Relaxed surfaces of Ba3RuO6 (P21/c)

Miller indices refer to the conventional cell with roughly a = 6.3 Å, b = 6.3 Å, c = 10.7 Å, beta = 124.0°. A slab's termination, or an adsorbate's site, needn't be the most stable one. Unless it was free, the lattice is the bulk crystal's, which may come from another functional.

A (010) slab (24 Ba, 48 O and 8 Ru atoms), relaxed in r2SCAN with the first 36 atoms held:
80
Lattice="10.4603 0 0 3.5066 10.4396 0 0 0 28.1476" pbc="T T F"
O 9.912 1.691 11.302
O 6.435 6.911 11.302
Ba 5.247 3.794 12.392
Ba 12.23 9.014 12.392
Ba 5.23 0 12.545
Ru 8.722 2.61 12.545
O 9.858 4.14 12.462
Ba 1.753 5.22 12.545
Ru 5.245 7.83 12.545
O 6.381 9.36 12.462
O 7.586 1.08 12.628
O 4.109 6.3 12.628
Ba 1.737 1.426 12.699
Ba 8.72 6.646 12.699
O 7.532 3.528 13.789
O 4.055 8.748 13.789
O 9.74 1.914 14.015
O 6.263 7.133 14.015
O 4.51 1.914 14.133
O 11.493 7.133 14.133
O 2.302 3.528 14.359
O 9.285 8.748 14.359
Ba 6.967 1.426 15.449
Ba 3.49 6.646 15.449
O 2.356 1.08 15.519
O 9.339 6.3 15.519
Ba 0 0 15.602
Ru 3.492 2.61 15.602
Ba 6.983 5.22 15.602
Ru 10.475 7.83 15.602
O 4.628 4.14 15.686
O 11.611 9.36 15.686
Ba 10.477 3.794 15.756
Ba 7 9.014 15.756
O 4.682 1.691 16.846
O 11.665 6.911 16.846
O 10.03 8.058 8.041
O 3.021 2.886 8.057
O 9.224 2.068 8.445
O 5.764 7.251 8.441
Ba 0.055 0.038 9.021
Ba 7.083 5.25 9.011
Ru 3.512 2.475 9.649
Ba 7.318 1.25 9.682
O 4.924 3.816 9.717
Ba 3.881 6.422 9.695
Ru 10.497 7.706 9.654
O 11.85 9.103 9.722
Ba 10.4 3.731 9.767
Ba 6.88 8.965 9.77
O 2.168 1.121 9.88
O 9.204 6.305 9.888
O 4.721 1.19 10.092
O 11.75 6.481 10.145
O 2.713 3.4 11.024
O 9.645 8.618 11.003
O 7.704 3.37 11.076
O 4.226 8.583 11.064
O 2.474 3.37 17.071
O 7.943 3.4 17.124
O 4.415 8.618 17.145
O 9.456 8.583 17.084
O 6.52 6.481 18.002
O 9.951 1.19 18.055
O 7.398 1.121 18.268
O 3.974 6.305 18.26
Ba 5.17 3.731 18.381
O 10.154 3.816 18.431
Ba 12.111 8.965 18.378
O 6.62 9.103 18.425
Ba 2.087 1.25 18.465
Ru 8.742 2.475 18.498
Ba 9.112 6.422 18.453
Ru 5.267 7.706 18.494
Ba 5.285 0.038 19.126
Ba 1.853 5.25 19.137
O 3.993 2.068 19.703
O 10.994 7.251 19.707
O 8.251 2.886 20.091
O 4.799 8.058 20.106

A (010) slab (24 Ba, 48 O and 8 Ru atoms, net moment 0.1 μB), relaxed in r2SCAN with the first 40 atoms held:
80
Lattice="10.4603 0 0 3.5066 10.4396 0 0 0 28.1476" pbc="T T F"
O 3.021 2.886 6.807
O 10.03 8.058 6.791
O 9.224 2.068 7.195
O 5.764 7.251 7.191
Ba 0.055 0.038 7.771
Ba 7.083 5.25 7.761
Ba 7.318 1.25 8.432
Ru 3.512 2.475 8.399
Ba 3.881 6.422 8.445
Ru 10.497 7.706 8.404
Ba 10.4 3.731 8.517
O 4.924 3.816 8.467
Ba 6.88 8.965 8.52
O 11.85 9.103 8.472
O 2.168 1.121 8.63
O 9.204 6.305 8.638
O 4.721 1.19 8.842
O 11.75 6.481 8.895
O 2.713 3.4 9.774
O 7.704 3.37 9.826
O 4.226 8.583 9.814
O 9.645 8.618 9.753
O 9.912 1.691 10.052
O 6.435 6.911 10.052
Ba 5.247 3.794 11.142
Ba 12.23 9.014 11.142
O 9.858 4.14 11.212
O 6.381 9.36 11.212
Ba 5.23 0 11.295
Ru 8.722 2.61 11.295
Ba 1.753 5.22 11.295
Ru 5.245 7.83 11.295
O 7.586 1.08 11.378
Ba 1.737 1.426 11.449
O 4.109 6.3 11.378
Ba 8.72 6.646 11.449
O 7.532 3.528 12.539
O 4.055 8.748 12.539
O 9.74 1.914 12.765
O 6.263 7.133 12.765
O 4.333 1.7 12.78
O 11.368 6.997 12.768
O 2.588 3.691 13.048
O 9.412 8.872 13.1
Ba 6.817 1.401 14.155
Ba 3.369 6.488 14.182
Ba 10.329 0.049 14.348
O 2.047 1.261 14.314
O 9.167 6.343 14.251
Ba 7.08 9.316 14.343
Ru 3.515 2.569 14.355
O 5.004 3.798 14.424
Ba 10.72 4.054 14.365
Ba 6.934 5.303 14.359
Ru 10.458 7.781 14.354
O 11.801 9.125 14.448
O 8.367 3.25 15.403
O 4.45 1.344 15.496
O 11.52 6.576 15.497
O 4.65 8.461 15.483
O 2.695 3.509 15.771
O 9.577 8.56 15.874
O 7.101 1.527 16.884
O 3.877 6.419 16.9
Ru 8.737 2.551 17.035
O 10.414 3.568 17.027
O 6.486 6.464 17.017
O 6.612 9.163 17.013
O 9.659 0.995 17.126
Ba 1.904 1.291 17.139
Ba 5.323 3.637 17.149
Ru 5.253 7.788 17.065
Ba 9.171 6.223 17.187
Ba 12.27 8.606 17.166
Ba 8.751 10.428 17.739
Ba 2.004 5 17.945
O 3.885 2.088 18.324
O 8.061 3.549 18.312
O 11.081 6.952 18.448
O 4.469 8.486 18.452

A (010) slab with H added as an adsorbate (24 Ba, 1 H, 48 O and 8 Ru atoms, net moment 2.1 μB), relaxed in r2SCAN with the first 40 atoms held:
81
Lattice="10.4603 0 0 3.5066 10.4396 0 0 0 28.1476" pbc="T T F"
O 3.021 2.886 6.807
O 10.03 8.058 6.791
O 9.224 2.068 7.195
O 5.764 7.251 7.191
Ba 0.055 0.038 7.771
Ba 7.083 5.25 7.761
Ba 7.318 1.25 8.432
Ru 3.512 2.475 8.399
Ba 3.881 6.422 8.445
Ru 10.497 7.706 8.404
Ba 10.4 3.731 8.517
O 4.924 3.816 8.467
Ba 6.88 8.965 8.52
O 11.85 9.103 8.472
O 2.168 1.121 8.63
O 9.204 6.305 8.638
O 4.721 1.19 8.842
O 11.75 6.481 8.895
O 2.713 3.4 9.774
O 7.704 3.37 9.826
O 4.226 8.583 9.814
O 9.645 8.618 9.753
O 9.912 1.691 10.052
O 6.435 6.911 10.052
Ba 5.247 3.794 11.142
Ba 12.23 9.014 11.142
O 9.858 4.14 11.212
O 6.381 9.36 11.212
Ba 5.23 0 11.295
Ru 8.722 2.61 11.295
Ba 1.753 5.22 11.295
Ru 5.245 7.83 11.295
O 7.586 1.08 11.378
Ba 1.737 1.426 11.449
O 4.109 6.3 11.378
Ba 8.72 6.646 11.449
O 7.532 3.528 12.539
O 4.055 8.748 12.539
O 9.74 1.914 12.765
O 6.263 7.133 12.765
O 11.372 7.022 12.742
O 4.211 1.583 12.856
O 9.34 8.85 13.03
O 2.702 3.866 13.078
Ba 6.793 1.333 14.148
Ba 3.348 6.521 14.083
Ba 7.028 9.343 14.151
O 1.866 1.558 14.326
Ba 10.667 4.011 14.273
O 9.166 6.358 14.27
Ru 10.448 7.843 14.288
O 11.713 9.289 14.312
Ru 3.482 2.629 14.367
Ba 3.479 10.352 14.422
O 5.149 3.594 14.471
Ba 6.877 5.402 14.54
O 9.076 2.11 15.382
O 11.513 6.708 15.472
O 4.235 1.312 15.669
O 2.748 3.724 15.845
O 9.521 8.756 15.781
O 3.497 8.194 16.342
O 4.875 6.136 16.431
O 6.9 7.647 16.391
O 5.5 9.678 16.541
O 7.055 1.528 16.978
O 10.256 3.829 16.979
Ba 1.552 1.818 17.113
Ru 8.674 2.64 17.052
Ba 5.157 3.392 17.144
Ba 9.225 6.381 17.118
Ru 5.184 7.886 17.082
Ba 11.754 9.42 17.156
O 7.656 4.125 17.278
Ba 8.11 10.077 17.435
Ba 2.241 5.861 17.528
O 9.44 1.571 18.236
O 11.058 7.452 18.359
O 3.633 1.853 18.739
O 5.14 7.821 18.764
H 3.577 1.873 19.698

A (010) slab (24 Ba, 48 O and 8 Ru atoms, net moment 0.9 μB), relaxed in r2SCAN with the first 40 atoms held:
80
Lattice="10.4603 0 0 3.5066 10.4396 0 0 0 28.1476" pbc="T T F"
O 3.021 2.886 6.807
O 10.03 8.058 6.791
O 9.224 2.068 7.195
O 5.764 7.251 7.191
Ba 0.055 0.038 7.771
Ba 7.083 5.25 7.761
Ba 7.318 1.25 8.432
Ru 3.512 2.475 8.399
Ba 3.881 6.422 8.445
Ru 10.497 7.706 8.404
Ba 10.4 3.731 8.517
O 4.924 3.816 8.467
Ba 6.88 8.965 8.52
O 11.85 9.103 8.472
O 2.168 1.121 8.63
O 9.204 6.305 8.638
O 4.721 1.19 8.842
O 11.75 6.481 8.895
O 2.713 3.4 9.774
O 7.704 3.37 9.826
O 4.226 8.583 9.814
O 9.645 8.618 9.753
O 9.912 1.691 10.052
O 6.435 6.911 10.052
Ba 5.247 3.794 11.142
Ba 12.23 9.014 11.142
O 9.858 4.14 11.212
O 6.381 9.36 11.212
Ba 5.23 0 11.295
Ru 8.722 2.61 11.295
Ba 1.753 5.22 11.295
Ru 5.245 7.83 11.295
O 7.586 1.08 11.378
Ba 1.737 1.426 11.449
O 4.109 6.3 11.378
Ba 8.72 6.646 11.449
O 7.532 3.528 12.539
O 4.055 8.748 12.539
O 9.74 1.914 12.765
O 6.263 7.133 12.765
O 4.226 1.668 12.75
O 11.382 7.027 12.746
O 9.375 8.855 13.024
O 2.644 3.856 13.068
Ba 3.343 6.519 14.078
Ba 6.811 1.35 14.152
Ba 7.106 9.352 14.233
O 1.943 1.49 14.262
Ru 3.498 2.62 14.324
Ba 10.678 4.011 14.309
O 9.166 6.368 14.263
Ru 10.456 7.841 14.299
O 11.734 9.273 14.332
O 5.099 3.658 14.382
Ba 3.502 10.365 14.435
Ba 6.878 5.389 14.55
O 9.1 2.107 15.411
O 4.362 1.299 15.487
O 11.51 6.688 15.472
O 2.731 3.67 15.782
O 9.531 8.739 15.767
O 3.49 8.213 16.348
O 4.831 6.144 16.431
O 6.867 7.61 16.357
O 5.506 9.665 16.541
O 7.062 1.543 16.978
O 10.243 3.871 17.002
Ru 8.668 2.669 17.068
Ba 9.195 6.42 17.138
Ru 5.177 7.884 17.054
Ba 1.564 1.8 17.226
Ba 5.1 3.393 17.168
O 7.642 4.149 17.242
Ba 11.742 9.426 17.161
Ba 2.196 5.804 17.558
Ba 8.149 10.269 17.619
O 9.397 1.634 18.292
O 11.076 7.441 18.346
O 3.655 1.833 18.41
O 5.157 7.819 18.737

A (010) slab with H added as an adsorbate (24 Ba, 1 H, 48 O and 8 Ru atoms, net moment 3 μB), relaxed in HSE06+D4 with the first 40 atoms held:
81
Lattice="10.4603 0 0 3.5066 10.4396 0 0 0 28.1476" pbc="T T F"
O 3.021 2.886 6.807
O 10.03 8.058 6.791
O 9.224 2.068 7.195
O 5.764 7.251 7.191
Ba 0.055 0.038 7.771
Ba 7.083 5.25 7.761
Ba 7.318 1.25 8.432
Ru 3.512 2.475 8.399
Ba 3.881 6.422 8.445
Ru 10.497 7.706 8.404
Ba 10.4 3.731 8.517
O 4.924 3.816 8.467
Ba 6.88 8.965 8.52
O 11.85 9.103 8.472
O 2.168 1.121 8.63
O 9.204 6.305 8.638
O 4.721 1.19 8.842
O 11.75 6.481 8.895
O 2.713 3.4 9.774
O 7.704 3.37 9.826
O 4.226 8.583 9.814
O 9.645 8.618 9.753
O 9.912 1.691 10.052
O 6.435 6.911 10.052
Ba 5.247 3.794 11.142
Ba 12.23 9.014 11.142
O 9.858 4.14 11.212
O 6.381 9.36 11.212
Ba 5.23 0 11.295
Ru 8.722 2.61 11.295
Ba 1.753 5.22 11.295
Ru 5.245 7.83 11.295
O 7.586 1.08 11.378
Ba 1.737 1.426 11.449
O 4.109 6.3 11.378
Ba 8.72 6.646 11.449
O 7.532 3.528 12.539
O 4.055 8.748 12.539
O 9.74 1.914 12.765
O 6.263 7.133 12.765
O 11.358 7.033 12.723
O 4.187 1.583 12.846
O 9.323 8.843 13.043
O 2.696 3.871 13.108
Ba 3.309 6.558 14.02
Ba 6.775 1.329 14.092
Ba 7.029 9.349 14.092
Ba 10.658 3.994 14.225
O 1.864 1.55 14.336
Ru 3.477 2.62 14.348
O 9.171 6.328 14.262
Ru 10.439 7.826 14.262
O 11.709 9.268 14.324
Ba 13.879 10.418 14.338
Ba 6.897 5.334 14.408
O 5.148 3.562 14.47
O 8.985 2.178 15.305
O 11.535 6.696 15.438
O 4.234 1.283 15.63
O 9.513 8.702 15.776
O 2.778 3.679 15.853
O 3.568 8.216 16.292
O 4.857 6.158 16.393
O 6.873 7.579 16.373
O 5.556 9.605 16.538
O 7.061 1.484 16.945
O 10.254 3.764 16.926
Ru 8.675 2.596 17
Ru 5.203 7.856 16.997
Ba 1.584 1.789 17.061
Ba 5.183 3.362 17.085
Ba 9.225 6.335 17.052
Ba 11.746 9.322 17.083
O 7.683 4.052 17.335
Ba 8.237 10.142 17.37
Ba 2.17 5.758 17.459
O 9.475 1.474 18.088
O 11.055 7.364 18.299
O 3.662 1.846 18.68
O 5.142 7.78 18.667
H 3.618 1.875 19.636

A (010) slab with O added as an adsorbate (24 Ba, 49 O and 8 Ru atoms, net moment 0.1 μB), relaxed in RPBE with the first 58 atoms held:
81
Lattice="10.6492 0 0 3.7032 10.498 0 0 0 28.4451" pbc="T T F"
O 9.333 2.299 6.783
O 5.86 7.551 6.783
O 3.134 3.297 7.179
O 10.31 8.546 7.179
Ba 5.308 0.023 7.675
Ba 12.485 5.273 7.675
Ru 8.989 2.786 8.417
Ba 5.103 4.051 8.384
O 10.289 4.222 8.414
Ru 5.515 8.035 8.417
Ba 12.279 9.301 8.385
O 6.815 9.472 8.416
O 7.604 1.338 8.59
Ba 1.981 1.566 8.563
O 4.132 6.586 8.59
Ba 9.157 6.813 8.563
O 7.726 4.02 8.941
O 4.252 9.268 8.943
O 4.615 1.98 9.848
O 9.94 1.98 9.799
O 6.467 7.229 9.799
O 11.791 7.229 9.848
O 2.392 3.621 10.198
O 9.569 8.87 10.198
O 2.411 1.082 11.234
Ba 7.078 1.437 11.169
O 9.587 6.331 11.234
Ba 3.605 6.686 11.169
Ba 0 0 11.398
Ru 3.588 2.624 11.398
Ba 7.176 5.249 11.398
Ru 10.764 7.873 11.398
Ba 10.747 3.812 11.627
O 4.765 4.167 11.562
Ba 7.274 9.061 11.627
O 11.941 9.416 11.562
O 4.784 1.628 12.598
O 11.96 6.877 12.598
O 2.561 3.269 12.948
O 9.737 8.518 12.948
O 7.886 3.269 12.997
O 4.413 8.518 12.997
O 10.108 1.628 13.347
O 6.635 6.877 13.347
Ba 5.422 3.812 14.319
Ba 12.599 9.061 14.319
O 10.09 4.167 14.383
O 6.617 9.416 14.383
Ba 5.325 0 14.547
Ru 8.913 2.624 14.547
Ba 1.852 5.249 14.547
Ru 5.44 7.873 14.547
O 7.736 1.082 14.711
O 4.263 6.331 14.711
Ba 1.754 1.437 14.776
Ba 8.93 6.686 14.776
O 7.717 3.621 15.747
O 4.244 8.87 15.747
O 11.549 7.189 16.01
O 4.334 1.858 16.098
O 9.925 1.966 16.07
O 6.487 7.179 16.103
O 2.353 4.133 17.06
O 9.533 9.286 17.172
O 4.944 4.143 17.304
Ba 7.298 1.474 17.376
O 9.388 6.561 17.416
Ba 3.717 6.88 17.391
O 12.16 9.366 17.418
O 2.086 1.477 17.465
Ru 3.563 2.81 17.509
Ru 10.793 7.981 17.512
Ba 6.846 9.349 17.502
Ba 10.454 3.903 17.694
Ba 7.087 5.354 17.994
Ba 10.541 0.026 18.495
O 5 8.463 18.774
O 8.247 3.342 19.004
O 9.143 2.162 19.126
O 4.005 2.383 19.13
O 11.34 7.405 19.064

A (010) slab (24 Ba, 48 O and 8 Ru atoms), relaxed in RPBE with the first 58 atoms held:
80
Lattice="10.6492 0 0 3.7032 10.498 0 0 0 28.4451" pbc="T T F"
O 9.333 2.299 6.783
O 5.86 7.551 6.783
O 3.134 3.297 7.179
O 10.31 8.546 7.179
Ba 5.308 0.023 7.675
Ba 12.485 5.273 7.675
Ru 8.989 2.786 8.417
Ba 5.103 4.051 8.384
O 10.289 4.222 8.414
Ru 5.515 8.035 8.417
Ba 12.279 9.301 8.385
O 6.815 9.472 8.416
O 7.604 1.338 8.59
Ba 1.981 1.566 8.563
O 4.132 6.586 8.59
Ba 9.157 6.813 8.563
O 7.726 4.02 8.941
O 4.252 9.268 8.943
O 4.615 1.98 9.848
O 9.94 1.98 9.799
O 6.467 7.229 9.799
O 11.791 7.229 9.848
O 2.392 3.621 10.198
O 9.569 8.87 10.198
O 2.411 1.082 11.234
Ba 7.078 1.437 11.169
O 9.587 6.331 11.234
Ba 3.605 6.686 11.169
Ba 0 0 11.398
Ru 3.588 2.624 11.398
Ba 7.176 5.249 11.398
Ru 10.764 7.873 11.398
Ba 10.747 3.812 11.627
O 4.765 4.167 11.562
Ba 7.274 9.061 11.627
O 11.941 9.416 11.562
O 4.784 1.628 12.598
O 11.96 6.877 12.598
O 2.561 3.269 12.948
O 9.737 8.518 12.948
O 7.886 3.269 12.997
O 4.413 8.518 12.997
O 10.108 1.628 13.347
O 6.635 6.877 13.347
Ba 5.422 3.812 14.319
Ba 12.599 9.061 14.319
O 10.09 4.167 14.383
O 6.617 9.416 14.383
Ba 5.325 0 14.547
Ru 8.913 2.624 14.547
Ba 1.852 5.249 14.547
Ru 5.44 7.873 14.547
O 7.736 1.082 14.711
O 4.263 6.331 14.711
Ba 1.754 1.437 14.776
Ba 8.93 6.686 14.776
O 7.717 3.621 15.747
O 4.244 8.87 15.747
O 4.429 1.878 16.111
O 9.936 1.942 16.093
O 11.558 7.127 16.09
O 6.46 7.184 16.087
O 2.343 4.025 17.047
O 9.567 9.345 17.106
O 2.184 1.344 17.424
Ba 7.286 1.546 17.363
O 4.935 4.147 17.402
O 9.308 6.662 17.431
Ba 3.775 6.821 17.366
O 12.169 9.361 17.402
Ru 3.59 2.758 17.524
Ba 10.36 4.059 17.524
Ru 10.772 8.02 17.527
Ba 6.927 9.261 17.543
Ba 7.088 5.248 18.244
Ba 10.602 0.004 18.252
O 8.415 3.272 18.748
O 4.951 8.507 18.751
O 11.214 7.523 19.134
O 4.007 2.315 19.152

A (010) slab with CO added as an adsorbate (24 Ba, 1 C, 49 O and 8 Ru atoms, net moment 0.6 μB), relaxed in RPBE with the first 58 atoms held:
82
Lattice="10.6492 0 0 3.7032 10.498 0 0 0 28.4451" pbc="T T F"
O 9.333 2.299 6.783
O 5.86 7.551 6.783
O 3.134 3.297 7.179
O 10.31 8.546 7.179
Ba 5.308 0.023 7.675
Ba 12.485 5.273 7.675
Ru 8.989 2.786 8.417
Ba 5.103 4.051 8.384
O 10.289 4.222 8.414
Ru 5.515 8.035 8.417
Ba 12.279 9.301 8.385
O 6.815 9.472 8.416
O 7.604 1.338 8.59
Ba 1.981 1.566 8.563
O 4.132 6.586 8.59
Ba 9.157 6.813 8.563
O 7.726 4.02 8.941
O 4.252 9.268 8.943
O 4.615 1.98 9.848
O 9.94 1.98 9.799
O 6.467 7.229 9.799
O 11.791 7.229 9.848
O 2.392 3.621 10.198
O 9.569 8.87 10.198
O 2.411 1.082 11.234
Ba 7.078 1.437 11.169
O 9.587 6.331 11.234
Ba 3.605 6.686 11.169
Ba 0 0 11.398
Ru 3.588 2.624 11.398
Ba 7.176 5.249 11.398
Ru 10.764 7.873 11.398
Ba 10.747 3.812 11.627
O 4.765 4.167 11.562
Ba 7.274 9.061 11.627
O 11.941 9.416 11.562
O 4.784 1.628 12.598
O 11.96 6.877 12.598
O 2.561 3.269 12.948
O 9.737 8.518 12.948
O 7.886 3.269 12.997
O 4.413 8.518 12.997
O 10.108 1.628 13.347
O 6.635 6.877 13.347
Ba 5.422 3.812 14.319
Ba 12.599 9.061 14.319
O 10.09 4.167 14.383
O 6.617 9.416 14.383
Ba 5.325 0 14.547
Ru 8.913 2.624 14.547
Ba 1.852 5.249 14.547
Ru 5.44 7.873 14.547
O 7.736 1.082 14.711
O 4.263 6.331 14.711
Ba 1.754 1.437 14.776
Ba 8.93 6.686 14.776
O 7.717 3.621 15.747
O 4.244 8.87 15.747
O 11.454 7.096 16.037
O 6.522 7.197 16.026
O 4.519 1.926 16.159
O 9.889 1.931 16.256
O 2.225 3.975 16.989
Ba 7.311 1.452 17.245
O 9.603 9.437 17.155
O 12.22 9.334 17.288
O 2.232 1.268 17.387
Ba 10.285 4.168 17.367
Ba 3.578 6.8 17.364
Ru 3.57 2.791 17.514
O 4.82 4.27 17.45
O 9.236 6.722 17.474
Ru 10.767 8.031 17.492
Ba 7.001 9.303 17.527
Ba 3.738 10.451 18.016
Ba 6.818 5.774 18.259
O 5.364 7.877 18.69
O 11.336 7.471 19.046
O 3.94 2.357 19.155
O 8.332 3.632 19.443
O 9.172 1.543 19.787
C 8.732 2.656 20.135

A (010) slab with CO added as an adsorbate (24 Ba, 1 C, 49 O and 8 Ru atoms, net moment 0.8 μB), relaxed in RPBE with the first 58 atoms held:
82
Lattice="10.6492 0 0 3.7032 10.498 0 0 0 28.4451" pbc="T T F"
O 9.333 2.299 6.783
O 5.86 7.551 6.783
O 3.134 3.297 7.179
O 10.31 8.546 7.179
Ba 5.308 0.023 7.675
Ba 12.485 5.273 7.675
Ru 8.989 2.786 8.417
Ba 5.103 4.051 8.384
O 10.289 4.222 8.414
Ru 5.515 8.035 8.417
Ba 12.279 9.301 8.385
O 6.815 9.472 8.416
O 7.604 1.338 8.59
Ba 1.981 1.566 8.563
O 4.132 6.586 8.59
Ba 9.157 6.813 8.563
O 7.726 4.02 8.941
O 4.252 9.268 8.943
O 4.615 1.98 9.848
O 9.94 1.98 9.799
O 6.467 7.229 9.799
O 11.791 7.229 9.848
O 2.392 3.621 10.198
O 9.569 8.87 10.198
O 2.411 1.082 11.234
Ba 7.078 1.437 11.169
O 9.587 6.331 11.234
Ba 3.605 6.686 11.169
Ba 0 0 11.398
Ru 3.588 2.624 11.398
Ba 7.176 5.249 11.398
Ru 10.764 7.873 11.398
Ba 10.747 3.812 11.627
O 4.765 4.167 11.562
Ba 7.274 9.061 11.627
O 11.941 9.416 11.562
O 4.784 1.628 12.598
O 11.96 6.877 12.598
O 2.561 3.269 12.948
O 9.737 8.518 12.948
O 7.886 3.269 12.997
O 4.413 8.518 12.997
O 10.108 1.628 13.347
O 6.635 6.877 13.347
Ba 5.422 3.812 14.319
Ba 12.599 9.061 14.319
O 10.09 4.167 14.383
O 6.617 9.416 14.383
Ba 5.325 0 14.547
Ru 8.913 2.624 14.547
Ba 1.852 5.249 14.547
Ru 5.44 7.873 14.547
O 7.736 1.082 14.711
O 4.263 6.331 14.711
Ba 1.754 1.437 14.776
Ba 8.93 6.686 14.776
O 7.717 3.621 15.747
O 4.244 8.87 15.747
O 6.432 7.174 16.048
O 9.964 1.947 16.156
O 11.464 6.977 16.249
O 4.726 2.01 16.374
O 2.38 3.915 16.974
O 9.747 9.495 17.081
Ba 10.226 4.226 17.32
O 2.379 1.122 17.446
Ba 7.461 1.636 17.376
Ba 3.887 6.857 17.396
O 12.331 9.204 17.479
Ru 3.515 2.65 17.592
O 9.121 6.878 17.594
Ru 10.773 8.059 17.615
Ba 7.141 9.01 17.596
Ba 3.791 10.435 18.229
O 4.978 4.296 18.434
O 5.086 8.456 18.803
O 8.534 3.471 18.911
O 11.052 7.636 19.285
O 3.969 2.61 19.496
Ba 7.484 5.431 19.473
C 4.796 3.699 19.596
O 5.315 4.031 20.672

A (010) slab with H added as an adsorbate (24 Ba, 1 H, 48 O and 8 Ru atoms, net moment 0.1 μB), relaxed in RPBE with the first 58 atoms held:
81
Lattice="10.6492 0 0 3.7032 10.498 0 0 0 28.4451" pbc="T T F"
O 9.333 2.299 6.783
O 5.86 7.551 6.783
O 3.134 3.297 7.179
O 10.31 8.546 7.179
Ba 5.308 0.023 7.675
Ba 12.485 5.273 7.675
Ru 8.989 2.786 8.417
Ba 5.103 4.051 8.384
O 10.289 4.222 8.414
Ru 5.515 8.035 8.417
Ba 12.279 9.301 8.385
O 6.815 9.472 8.416
O 7.604 1.338 8.59
Ba 1.981 1.566 8.563
O 4.132 6.586 8.59
Ba 9.157 6.813 8.563
O 7.726 4.02 8.941
O 4.252 9.268 8.943
O 4.615 1.98 9.848
O 9.94 1.98 9.799
O 6.467 7.229 9.799
O 11.791 7.229 9.848
O 2.392 3.621 10.198
O 9.569 8.87 10.198
O 2.411 1.082 11.234
Ba 7.078 1.437 11.169
O 9.587 6.331 11.234
Ba 3.605 6.686 11.169
Ba 0 0 11.398
Ru 3.588 2.624 11.398
Ba 7.176 5.249 11.398
Ru 10.764 7.873 11.398
Ba 10.747 3.812 11.627
O 4.765 4.167 11.562
Ba 7.274 9.061 11.627
O 11.941 9.416 11.562
O 4.784 1.628 12.598
O 11.96 6.877 12.598
O 2.561 3.269 12.948
O 9.737 8.518 12.948
O 7.886 3.269 12.997
O 4.413 8.518 12.997
O 10.108 1.628 13.347
O 6.635 6.877 13.347
Ba 5.422 3.812 14.319
Ba 12.599 9.061 14.319
O 10.09 4.167 14.383
O 6.617 9.416 14.383
Ba 5.325 0 14.547
Ru 8.913 2.624 14.547
Ba 1.852 5.249 14.547
Ru 5.44 7.873 14.547
O 7.736 1.082 14.711
O 4.263 6.331 14.711
Ba 1.754 1.437 14.776
Ba 8.93 6.686 14.776
O 7.717 3.621 15.747
O 4.244 8.87 15.747
O 4.483 1.892 16.118
O 9.964 1.899 16.132
O 11.615 7.087 16.165
O 6.429 7.187 16.159
O 2.346 4.004 17.049
O 9.537 9.333 17.029
Ba 3.802 6.664 17.262
O 2.232 1.257 17.402
Ba 7.229 1.583 17.374
O 9.301 6.658 17.445
O 12.131 9.404 17.394
Ru 3.612 2.742 17.518
Ba 10.353 4.073 17.503
O 4.941 4.178 17.451
Ru 10.76 8.029 17.529
Ba 6.995 9.247 17.495
Ba 10.578 0.08 17.873
Ba 7.121 5.244 18.268
O 8.434 3.264 18.759
O 5.086 8.267 19.041
O 4.031 2.271 19.145
O 11.147 7.614 19.175
H 4.942 8.235 19.999

A (001) slab (24 Ba, 48 O and 8 Ru atoms), relaxed in r2SCAN+rVV10 with the first 36 atoms held:
80
Lattice="6.0304 0 0 0 12.5938 0 0 0 31.8534" pbc="T T F"
O 4.347 1.82 12.231
O 4.347 8.117 12.231
Ba 0 0 12.74
Ru 3.015 3.148 12.74
Ba 0 6.297 12.74
Ru 3.015 9.445 12.74
O 4.398 4.383 13.201
O 1.683 4.477 13.248
O 4.398 10.68 13.201
O 1.683 10.774 13.248
O 3.013 2.474 14.52
O 3.013 8.771 14.52
Ba 0.042 3.097 14.826
Ba 0.042 9.394 14.826
Ba 3.057 6.05 14.985
Ba 3.057 12.347 14.985
O 6.029 0.376 15.291
O 6.029 6.673 15.291
O 4.699 4.671 16.563
O 1.383 4.765 16.61
O 4.699 10.968 16.563
O 1.383 11.062 16.61
Ba 3.015 2.851 17.071
Ru 0 5.999 17.071
Ba 3.015 9.148 17.071
Ru 0 12.296 17.071
O 4.648 0.936 17.532
O 4.648 7.233 17.532
O 1.332 1.031 17.579
O 1.332 7.327 17.579
O 0.002 5.325 18.852
O 0.002 11.622 18.852
Ba 2.973 5.948 19.157
Ba 2.973 12.245 19.157
Ba 5.988 2.604 19.316
Ba 5.988 8.901 19.316
O 0.736 5.947 7.268
O 0.737 12.247 7.268
Ba 2.94 3.426 8.27
Ba 2.941 9.723 8.269
Ru 5.987 0.255 8.683
O 4.583 5.276 8.696
Ru 5.988 6.552 8.683
O 4.583 11.574 8.694
O 4.737 1.59 8.801
O 4.737 7.885 8.801
O 1.302 1.632 9.006
O 1.302 7.929 9.004
O 0.521 5.786 10.234
O 0.519 12.082 10.234
Ba 3.011 0.274 10.589
Ba 3.011 6.572 10.588
Ba 5.976 3.23 10.734
Ba 5.976 9.527 10.734
O 2.981 3.725 10.863
O 2.981 10.021 10.862
O 1.604 1.894 12.338
O 1.604 8.19 12.338
O 3.103 3.168 19.596
O 3.1 9.465 19.596
O 4.143 1.109 21.093
O 4.142 7.408 21.092
O 1.504 1.677 21.238
O 1.504 7.973 21.239
Ba 0.152 5.784 21.403
Ba 0.152 12.082 21.402
Ru 3.148 2.742 21.453
Ru 3.147 9.039 21.452
O 4.815 3.665 21.636
O 4.814 9.964 21.635
O 2.181 4.354 21.778
O 2.181 10.651 21.779
O 3.076 2.376 23.32
O 3.077 8.674 23.32
Ba 0.268 2.555 23.422
Ba 3.347 6.127 23.397
Ba 0.266 8.854 23.422
Ba 3.349 12.422 23.397
O 5.762 0.184 23.789
O 5.759 6.483 23.788
